Relaxed structures: TcAgF6

In TcAgF6, every Ag atom was replaced by Cu or Au. Each began in the structure of TcAgF6, and the atoms and the lattice relaxed within its symmetry.

TcAgF6 (R-3), relaxed in WC (SIESTA):
{"group": "R-3", "cell": {"a": 5.206, "c": 14.814}, "sites": [["Ag", "3a", 0, 0, 0], ["F", "18f", 0.0255, 0.6402, 0.0923], ["Tc", "3b", 0, 0, 0.5]]}

TcCuF6 (R-3), relaxed in WC (SIESTA):
{"group": "R-3", "cell": {"a": 4.956, "c": 13.923}, "sites": [["Cu", "3a", 0, 0, 0], ["F", "18f", 0.0047, 0.6885, 0.5798], ["Tc", "3b", 0, 0, 0.5]]}

TcAuF6 (R-3), unstable to distortion according to a learned potential, relaxed in PBEsol (Quantum ESPRESSO) (doubtful: two programs disagree under PBEsol):
{"group": "R-3", "cell": {"a": 5.182, "c": 15.006}, "sites": [["Au", "3a", 0, 0, 0], ["F", "18f", 0.0195, 0.7141, 0.4263], ["Tc", "3b", 0, 0, 0.5]]}

TcAuF6 (R-3), unstable to distortion according to a learned potential, relaxed in WC (SIESTA):
{"group": "R-3", "cell": {"a": 5.205, "c": 14.702}, "sites": [["Au", "3a", 0, 0, 0], ["F", "18f", 0.0206, 0.6302, 0.0915], ["Tc", "3b", 0, 0, 0.5]]}

TcCuF6 (R-3), held on the lattice of TcAgF6, relaxed in r2SCAN (VASP) (doubtful: two programs disagree under PBEsol):
{"group": "R-3", "cell": {"a": 5.13, "c": 14.957}, "sites": [["Cu", "3a", 0, 0, 0], ["F", "18f", 0.0115, 0.6178, 0.2431], ["Tc", "3b", 0, 0, 0.5]]}

TcCuF6 (R-3), held on the lattice of TcAgF6, relaxed in PBEsol (Quantum ESPRESSO) (doubtful: two programs disagree under PBEsol):
{"group": "R-3", "cell": {"a": 5.26, "c": 14.924}, "sites": [["Cu", "3a", 0, 0, 0], ["F", "18f", 0.0119, 0.4148, 0.2425], ["Tc", "3b", 0, 0, 0.5]]}

TcCuF6 (R-3), held on the lattice of TcAgF6, relaxed in WC (SIESTA):
{"group": "R-3", "cell": {"a": 5.208, "c": 14.811}, "sites": [["Cu", "3a", 0, 0, 0], ["F", "18f", 0.0158, 0.621, 0.243], ["Tc", "3b", 0, 0, 0.5]]}
